Relaxed point defects in SnSiTi2Ru4 (P4/mmm)

Each is one defect in a periodic cell, named by the atoms that it adds and removes. Nearby atoms may have rearranged, and its site needn't be the most stable one. Unless it was free, the lattice is the bulk crystal's, which may come from another functional.

Ru in place of one Sn atom (Ru73Si18Sn17Ti36, charge -4), relaxed in r2SCAN:
144
Lattice="-4.3102 -12.9305 0 -8.6203 8.6203 -6.1418 4.3102 4.3102 -12.2837" pbc="T T T"
Ru -6.468 4.311 -16.811
Ru -4.304 6.484 -16.826
Ru -6.506 0.004 -16.746
Ru -4.303 10.821 -16.657
Ti -4.317 0.001 -15.35
Ti -4.301 4.316 -15.361
Si -6.457 6.472 -15.37
Si -2.145 6.473 -15.357
Ti -0.002 8.62 -15.353
Si -6.455 -2.156 -15.323
Ti -8.605 0.012 -15.314
Si -6.454 2.161 -15.343
Ti -4.303 8.631 -15.341
Ru -2.147 -4.317 -13.903
Ru -4.305 -2.161 -13.875
Ru -2.141 0 -13.891
Ru -8.612 2.167 -13.855
Ru -4.297 2.159 -13.886
Ru 0.008 2.167 -13.916
Ru -6.452 4.313 -13.889
Ru -2.13 4.313 -13.89
Ru -4.299 6.46 -13.895
Ru 0.008 6.451 -13.907
Ru -6.457 8.621 -13.885
Ru -2.138 8.618 -13.872
Ru -8.609 -2.161 -13.814
Ru -6.445 0.007 -13.845
Ti -2.022 -6.645 -12.285
Sn -0.003 -4.359 -12.282
Sn -4.274 -4.341 -12.28
Ti -6.453 -2.157 -12.267
Ti -2.136 -2.17 -12.287
Ti -10.767 -2.146 -12.272
Sn -8.611 0.006 -12.255
Sn -4.288 0.002 -12.274
Sn 0.042 0.035 -12.29
Ti -6.451 2.158 -12.275
Ti -2.117 2.163 -12.288
Ti 2.347 2.347 -12.285
Ru 4.226 4.223 -12.284
Sn -8.616 4.31 -12.293
Sn -4.29 4.311 -12.286
Sn 0.094 4.303 -12.287
Ti -6.458 6.466 -12.298
Ti -2.121 6.453 -12.285
Sn -4.292 8.607 -12.274
Ru -4.299 -6.48 -10.661
Ru -6.449 -4.316 -10.669
Ru -2.144 -4.321 -10.665
Ru -8.61 -2.152 -10.658
Ru -4.298 -2.161 -10.673
Ru 0.009 -2.155 -10.698
Ru -6.454 0.004 -10.662
Ru -2.136 -0.002 -10.688
Ru 2.172 0.009 -10.662
Ru -8.613 2.161 -10.666
Ru -4.293 2.16 -10.673
Ru 0.016 2.169 -10.663
Ru -6.454 4.311 -10.688
Ru -2.131 4.311 -10.682
Ru -4.299 6.464 -10.68
Ru -6.453 8.623 -10.711
Ru 0.009 -6.507 -10.613
Ru 2.201 4.315 -10.518
Si -6.467 -6.464 -9.21
Si -2.154 -6.46 -9.187
Ti -8.632 -4.308 -9.207
Ti -4.308 -4.32 -9.213
Ti 0.008 -4.319 -9.221
Si -6.472 -2.154 -9.203
Si -2.145 -2.163 -9.228
Si -10.773 -2.147 -9.214
Ti -8.628 0.009 -9.194
Ti -4.303 0.004 -9.217
Ti 0.016 0.004 -9.229
Si 2.152 2.15 -9.17
Si -6.465 2.169 -9.206
Si -2.139 2.16 -9.224
Ti -8.622 4.323 -9.226
Ti -4.307 4.321 -9.215
Ti 0.009 4.312 -9.198
Si -6.459 6.468 -9.239
Ru -8.621 6.515 -7.91
Ru -10.818 -4.304 -7.812
Ru -4.32 -2.157 -7.76
Ru 0.002 -2.158 -7.773
Ru -2.157 0.004 -7.773
Ru -4.316 2.168 -7.756
Ru -6.479 4.324 -7.765
Ru -4.324 6.476 -7.762
Ru -2.16 -8.609 -7.673
Ru -4.322 -6.459 -7.74
Ru -6.482 -4.305 -7.742
Ru -2.158 -4.311 -7.748
Ru -8.63 -2.157 -7.741
Ru -10.783 0.004 -7.743
Ru -6.474 0.009 -7.747
Ru -8.621 2.174 -7.736
Ru -0.004 2.161 -7.745
Ru -2.17 4.32 -7.749
Ti -2.155 -2.149 -6.164
Sn -4.326 0.005 -6.163
Sn 0.004 0.007 -6.167
Ti -2.163 2.163 -6.155
Sn -4.327 -8.604 -6.133
Ti -6.496 -6.455 -6.136
Ti -2.157 -6.463 -6.128
Sn -8.679 -4.315 -6.137
Sn -4.321 -4.309 -6.144
Ti -10.879 -2.257 -6.138
Ti -6.487 -2.155 -6.141
Sn -8.64 -0.005 -6.137
Ti -6.481 2.183 -6.143
Sn -4.346 4.344 -6.144
Sn -8.628 4.404 -6.143
Ti -6.648 6.6 -6.137
Ru -2.16 -4.308 -4.551
Ru -4.316 -2.154 -4.556
Ru 0.006 -2.159 -4.61
Ru -2.167 0.005 -4.616
Ru -4.315 2.168 -4.555
Ru 0 2.172 -4.566
Ru -6.48 -8.616 -4.545
Ru -2.157 -8.612 -4.518
Ru -8.629 -6.455 -4.518
Ru -4.317 -6.458 -4.525
Ru -6.481 -4.308 -4.538
Ru -8.621 -2.156 -4.528
Ru -6.473 0.006 -4.542
Ru -6.478 4.319 -4.52
Ti -4.314 -8.627 -3.062
Si -6.473 -6.47 -3.067
Si -2.157 -6.457 -3.056
Ti -4.309 -4.304 -3.069
Si -6.458 -2.152 -3.072
Si -2.165 -2.16 -3.119
Ti -4.302 0.004 -3.093
Ti 0.009 0.015 -3.11
Si -2.159 2.164 -3.099
Ru -2.112 0.006 -1.77
Ru -4.309 -10.815 -1.668
Ru -4.31 -6.466 -1.599
Ru -2.142 -4.298 -1.633
Ti -2.149 -6.447 0

One Si vacancy (Ru72Si17Sn18Ti36, charge -4), relaxed in r2SCAN:
143
Lattice="-4.3102 -12.9305 0 -8.6203 8.6203 -6.1418 4.3102 4.3102 -12.2837" pbc="T T T"
Sn -8.612 0.007 -18.419
Ti -6.465 6.435 -18.399
Ru -6.462 -0.028 -16.819
Ru -6.467 4.334 -16.816
Ru -4.291 6.473 -16.811
Ru -4.324 10.768 -16.818
Si -6.462 -2.142 -15.355
Ti -8.585 0.035 -15.358
Ti -4.342 0.035 -15.354
Si -2.164 2.156 -15.352
Ti -4.345 4.276 -15.352
Si -6.469 6.453 -15.355
Ti -4.31 8.621 -15.355
Si -2.15 6.47 -15.35
Ru -2.143 -4.314 -13.89
Ru -8.639 -2.163 -13.898
Ru -4.293 -2.162 -13.894
Ru -6.464 -0.024 -13.893
Ru -2.145 -0.014 -13.894
Ru -8.651 2.157 -13.894
Ru -4.284 2.155 -13.89
Ru -0.001 2.154 -13.893
Ru -6.468 4.338 -13.89
Ru -2.145 4.331 -13.89
Ru -4.296 6.473 -13.892
Ru 0.009 6.469 -13.891
Ru -6.472 8.614 -13.897
Ru -2.148 8.629 -13.891
Ti -6.469 2.157 -12.37
Ti -2.126 -6.465 -12.26
Sn -4.308 -4.307 -12.283
Sn 0.01 -4.32 -12.277
Ti -2.155 -2.155 -12.284
Ti -6.466 -2.125 -12.311
Sn -8.613 0.009 -12.296
Sn -4.32 0.01 -12.291
Sn -0.002 -0.002 -12.285
Ti -2.185 2.155 -12.308
Ti 2.153 2.151 -12.279
Sn -8.616 4.303 -12.291
Sn -4.319 4.304 -12.291
Sn 0 4.31 -12.284
Ti -6.467 6.438 -12.31
Ti -2.153 6.469 -12.288
Sn -4.31 8.62 -12.288
Ru -4.309 -6.463 -10.674
Ru -0.027 -6.465 -10.677
Ru -6.466 -4.31 -10.675
Ru -2.165 -4.296 -10.674
Ru -8.619 -2.153 -10.689
Ru -4.318 -2.146 -10.676
Ru -0.018 -2.148 -10.673
Ru -6.469 0.002 -10.66
Ru -2.167 0.004 -10.677
Ru 2.148 -0.009 -10.676
Ru -8.619 2.157 -10.659
Ru -4.314 2.159 -10.657
Ru -0.009 2.151 -10.677
Ru -6.468 4.312 -10.659
Ru -2.161 4.312 -10.677
Ru 2.144 4.29 -10.677
Ru -4.308 6.464 -10.678
Ru -6.465 8.617 -10.684
Si -2.146 -6.466 -9.216
Ti -8.623 -4.306 -9.218
Ti -4.312 -4.303 -9.214
Ti 0.032 -4.345 -9.214
Si -10.771 -2.156 -9.211
Si -2.164 -2.153 -9.215
Si -6.474 -2.148 -9.213
Ti -8.62 0 -9.213
Ti -4.322 0.004 -9.21
Ti -0.01 -0.006 -9.217
Si -6.47 2.157 -9.215
Si -2.167 2.156 -9.219
Si 2.15 2.151 -9.218
Ti -8.618 4.307 -9.207
Ti -4.318 4.312 -9.211
Ti -0.001 4.307 -9.218
Si -6.465 6.466 -9.213
Si -2.157 6.469 -9.216
Ru -2.165 -8.636 -7.758
Ru -4.315 -6.465 -7.756
Ru -10.773 -4.312 -7.767
Ru -2.168 -4.293 -7.752
Ru -8.622 -2.156 -7.766
Ru -4.322 -2.152 -7.75
Ru -0.026 -2.15 -7.753
Ru -10.772 -0.002 -7.766
Ru -0.015 2.15 -7.754
Ru -2.156 4.312 -7.751
Ru -6.469 -4.308 -7.749
Ru -6.471 0.006 -7.736
Ru -2.165 0.007 -7.748
Ru -8.622 2.153 -7.737
Ru -4.315 2.159 -7.738
Ru -6.466 4.314 -7.741
Ru -8.623 6.467 -7.748
Ru -4.31 6.47 -7.75
Ti -2.128 -6.467 -6.168
Ti 2.156 2.15 -6.152
Sn -4.307 -8.619 -6.147
Ti -6.46 -6.461 -6.138
Sn -8.625 -4.302 -6.135
Sn -4.31 -4.31 -6.142
Ti -10.771 -2.157 -6.056
Ti -6.492 -2.153 -6.115
Ti -2.161 -2.159 -6.146
Sn -8.628 -0.009 -6.13
Sn -4.314 -0.001 -6.137
Sn -0.001 -0.006 -6.145
Ti -6.467 2.161 -6.132
Ti -2.155 2.155 -6.142
Sn -8.621 4.311 -6.138
Sn -4.309 4.317 -6.139
Ti -6.464 6.493 -6.116
Ru -6.455 -8.627 -4.536
Ru -2.15 -8.626 -4.547
Ru -8.594 -6.47 -4.53
Ru -4.299 -6.468 -4.534
Ru -6.453 -4.326 -4.532
Ru -2.151 -4.312 -4.535
Ru -8.59 -2.156 -4.532
Ru -4.306 -2.155 -4.528
Ru -0.001 -2.159 -4.534
Ru -6.455 0.016 -4.526
Ru -2.154 -0.001 -4.533
Ru -4.296 2.161 -4.53
Ru 0.004 2.151 -4.546
Ru -6.458 4.317 -4.528
Ti -8.61 -8.614 -3.067
Ti -4.298 -8.625 -3.074
Si -6.457 -6.467 -3.068
Si -2.147 -6.472 -3.07
Ti -4.308 -4.317 -3.07
Si -2.154 -2.159 -3.068
Ti -4.31 0.003 -3.066
Ti 0.007 -0.002 -3.073
Si -2.144 2.155 -3.064
Ru -4.306 -10.779 -1.627
Ru -4.302 -6.474 -1.608
Ru -2.154 -4.311 -1.608
Ru -2.15 -0.001 -1.607

One Sn vacancy (Ru72Si18Sn17Ti36, charge -4), relaxed in r2SCAN:
143
Lattice="-4.3102 -12.9305 0 -8.6203 8.6203 -6.1418 4.3102 4.3102 -12.2837" pbc="T T T"
Ru -4.308 10.827 -16.852
Ru -6.514 -0.001 -16.849
Ru -6.461 4.318 -16.814
Ru -4.301 6.477 -16.82
Si -6.482 -2.14 -15.382
Ti -8.623 0.001 -15.425
Ti -4.356 0 -15.379
Si -6.481 2.142 -15.383
Ti -4.308 4.315 -15.356
Si -6.465 6.466 -15.364
Si -2.149 6.472 -15.354
Ti -4.311 8.667 -15.383
Ru -2.162 -4.303 -13.893
Ru -8.626 -2.151 -13.89
Ru -4.325 -2.154 -13.893
Ru -6.473 0.005 -13.886
Ru -2.165 -0.004 -13.899
Ru -0.014 2.148 -13.895
Ru -8.625 2.154 -13.887
Ru -4.318 2.156 -13.895
Ru -6.467 4.31 -13.895
Ru -2.148 4.313 -13.889
Ru -4.313 6.472 -13.9
Ru -0.013 6.468 -13.894
Ru -6.464 8.623 -13.9
Ru -2.163 8.629 -13.893
Ti -2.089 -6.536 -12.284
Sn -4.313 -4.315 -12.284
Sn -0.002 -4.338 -12.283
Ti -6.476 -2.153 -12.287
Ti -2.161 -2.163 -12.29
Sn -8.624 0.002 -12.282
Sn -4.315 0.001 -12.288
Sn 0 -0.001 -12.29
Ti -6.471 2.159 -12.288
Ti -2.152 2.155 -12.291
Ti 2.224 2.223 -12.287
Sn -4.31 4.315 -12.287
Sn 0.024 4.309 -12.286
Ti -6.467 6.468 -12.285
Ti -2.154 6.469 -12.285
Sn -4.314 8.623 -12.283
Ru -4.321 -6.462 -10.673
Ru -0.001 -6.516 -10.708
Ru -6.474 -4.308 -10.668
Ru -2.165 -4.305 -10.675
Ru -8.624 -2.152 -10.667
Ru -4.318 -2.153 -10.673
Ru -0.005 -2.165 -10.683
Ru -6.467 0.004 -10.67
Ru -2.16 -0.007 -10.68
Ru 2.15 -0.01 -10.68
Ru -0.009 2.149 -10.68
Ru -8.618 2.162 -10.666
Ru -4.308 2.156 -10.675
Ru -6.464 4.314 -10.673
Ru -2.149 4.309 -10.682
Ru 2.204 4.31 -10.712
Ru -4.312 6.469 -10.673
Ru -6.467 8.618 -10.678
Si -2.143 -6.481 -9.241
Ti -0.001 -4.354 -9.24
Ti -8.664 -4.308 -9.185
Ti -4.315 -4.317 -9.212
Si -10.789 -2.169 -9.181
Si -6.474 -2.156 -9.206
Si -2.155 -2.165 -9.218
Ti -8.624 0.005 -9.204
Ti -4.31 0 -9.213
Ti 0.004 -0.005 -9.222
Si -6.466 2.165 -9.207
Si -2.146 2.156 -9.219
Si 2.169 2.169 -9.244
Ti -4.306 4.316 -9.213
Ti 0.043 4.307 -9.24
Ti -8.619 4.353 -9.185
Si -6.477 6.481 -9.184
Si -2.155 6.465 -9.213
Ru -4.308 -6.47 -7.753
Ru -2.156 -4.315 -7.752
Ru -4.313 -2.157 -7.75
Ru -0.003 -2.163 -7.76
Ru -2.153 -0.004 -7.755
Ru -4.302 2.153 -7.752
Ru 0.004 2.152 -7.759
Ru -6.456 4.304 -7.75
Ru -2.146 4.307 -7.757
Ru -4.299 6.461 -7.752
Ru -2.153 -8.619 -7.747
Ru -10.824 -4.311 -7.713
Ru -6.471 -4.309 -7.743
Ru -8.611 -2.149 -7.745
Ru -10.77 0.01 -7.746
Ru -6.46 0.006 -7.745
Ru -8.615 2.164 -7.742
Ru -8.62 6.516 -7.717
Sn -4.307 -8.623 -6.142
Ti -6.466 -6.47 -6.14
Ti -2.154 -6.468 -6.14
Sn -8.644 -4.31 -6.139
Sn -4.31 -4.316 -6.138
Sn 0 -4.31 -6.142
Ti -10.844 -2.224 -6.138
Ti -6.468 -2.155 -6.134
Ti -2.149 -2.159 -6.137
Sn -8.62 0 -6.136
Sn -4.305 -0.002 -6.137
Sn 0.004 -0.003 -6.144
Ti -6.459 2.163 -6.135
Ti -2.144 2.153 -6.138
Ti 2.155 2.155 -6.142
Sn -8.618 4.337 -6.142
Sn -4.307 4.314 -6.141
Ti -6.532 6.535 -6.141
Ru -6.458 -8.63 -4.532
Ru -2.156 -8.623 -4.525
Ru -8.607 -6.469 -4.531
Ru -4.307 -6.472 -4.526
Ru -6.472 -4.314 -4.536
Ru -2.153 -4.311 -4.53
Ru -4.302 -2.157 -4.53
Ru 0.004 -2.155 -4.538
Ru -8.606 -2.148 -4.53
Ru -6.455 0.003 -4.526
Ru -2.147 -0.005 -4.539
Ru -4.295 2.153 -4.532
Ru 0.005 2.15 -4.536
Ru -6.458 4.302 -4.532
Si -6.471 -6.472 -3.071
Si -2.155 -6.466 -3.061
Ti -4.312 -4.315 -3.069
Si -6.465 -2.155 -3.071
Ti -4.31 4.31 -3.071
Ti -4.31 -8.667 -3.043
Si -2.14 -2.142 -3.043
Ti -4.264 0 -3.046
Ti 0.003 -0.001 -3.001
Si -2.138 2.139 -3.043
Ru -4.312 -10.828 -1.573
Ru -4.319 -6.477 -1.605
Ru -2.16 -4.318 -1.611
Ru -2.106 0.001 -1.577
Ti -2.155 -6.466 0
